Relaxed crystal structures

InTaOBr4 (C2), relaxed in HSE06+D3:
{"group": "C2", "cell": {"a": 12.969, "b": 3.859, "c": 7.665, "beta": 107.8}, "sites": [["In", "2a", 0, 0, 0], ["Ta", "2b", 0, 0.5177, 0.5], ["O", "2b", 0, 0.9937, 0.5], ["Br", "4c", 0.1418, 0.4869, 0.3355], ["Br", "4c", 0.1469, 0.4868, 0.8079]]}

AgInSe2 (I-42d), relaxed in HSE06+D3:
{"group": "I-42d", "cell": {"a": 6.074, "c": 11.68}, "sites": [["Ag", "4a", 0, 0, 0], ["In", "4b", 0, 0, 0.5], ["Se", "8d", 0.2567, 0.25, 0.125]]}

AgInGeSe4 (I-4), relaxed in HSE06+D3:
{"group": "I-4", "cell": {"a": 5.704, "c": 10.755}, "sites": [["Ag", "2a", 0, 0, 0], ["Ge", "2b", 0, 0, 0.5], ["In", "2c", 0, 0.5, 0.25], ["Se", "8g", 0.302, 0.2403, 0.1342]]}

AgInSnSe4 (I-4), relaxed in HSE06+D3:
{"group": "I-4", "cell": {"a": 5.787, "c": 11.168}, "sites": [["Ag", "2a", 0, 0, 0], ["Sn", "2b", 0, 0, 0.5], ["In", "2c", 0, 0.5, 0.25], ["Se", "8g", 0.2859, 0.2302, 0.1391]]}

CuInGeSe4 (I-4), relaxed in HSE06+D3:
{"group": "I-4", "cell": {"a": 5.474, "c": 10.995}, "sites": [["Cu", "2a", 0, 0, 0], ["Ge", "2b", 0, 0, 0.5], ["In", "2c", 0, 0.5, 0.25], ["Se", "8g", 0.2889, 0.2229, 0.1269]]}

HgInGaSe4 (I-4), relaxed in HSE06+D3:
{"group": "I-4", "cell": {"a": 5.686, "c": 11.188}, "sites": [["Hg", "2a", 0, 0, 0], ["Ga", "2b", 0, 0, 0.5], ["In", "2c", 0, 0.5, 0.25], ["Se", "8g", 0.2965, 0.2407, 0.1345]]}

CdInGaTe4 (I-4), relaxed in HSE06+D3:
{"group": "I-4", "cell": {"a": 6.085, "c": 12.001}, "sites": [["Cd", "2a", 0, 0, 0], ["Ga", "2b", 0, 0, 0.5], ["In", "2c", 0, 0.5, 0.25], ["Te", "8g", 0.2948, 0.2341, 0.135]]}

CdInGaS4 (R3m), relaxed in HSE06+D3:
{"group": "R3m", "cell": {"a": 3.824, "c": 37.042}, "sites": [["Cd", "3a", 0, 0, 0], ["In", "3a", 0, 0, 0.7685], ["Ga", "3a", 0, 0, 0.2363], ["S", "3a", 0, 0, 0.7049], ["S", "3a", 0, 0, 0.1325], ["S", "3a", 0, 0, 0.2951], ["S", "3a", 0, 0, 0.8784]]}

CuInGeSe4 (I-4), relaxed in HSE06+D3:
{"group": "I-4", "cell": {"a": 5.684, "c": 10.544}, "sites": [["Cu", "2a", 0, 0, 0], ["In", "2b", 0, 0, 0.5], ["Ge", "2c", 0, 0.5, 0.25], ["Se", "8g", 0.2419, 0.2321, 0.1393]]}

HgInAlTe4 (I-4), relaxed in HSE06+D3:
{"group": "I-4", "cell": {"a": 6.072, "c": 12.041}, "sites": [["Hg", "2a", 0, 0, 0], ["Al", "2b", 0, 0, 0.5], ["In", "2c", 0, 0.5, 0.25], ["Te", "8g", 0.2951, 0.2346, 0.1346]]}

AgInSiTe4 (I-4), relaxed in HSE06+D3:
{"group": "I-4", "cell": {"a": 6.025, "c": 11.522}, "sites": [["Ag", "2a", 0, 0, 0], ["Si", "2b", 0, 0, 0.5], ["In", "2c", 0, 0.5, 0.25], ["Te", "8g", 0.3044, 0.235, 0.1324]]}

HgInGaSe4 (I-4), relaxed in HSE06+D3:
{"group": "I-4", "cell": {"a": 5.82, "c": 10.918}, "sites": [["Hg", "2a", 0, 0, 0], ["In", "2b", 0, 0, 0.5], ["Ga", "2c", 0, 0.5, 0.25], ["Se", "8g", 0.2629, 0.2463, 0.1462]]}
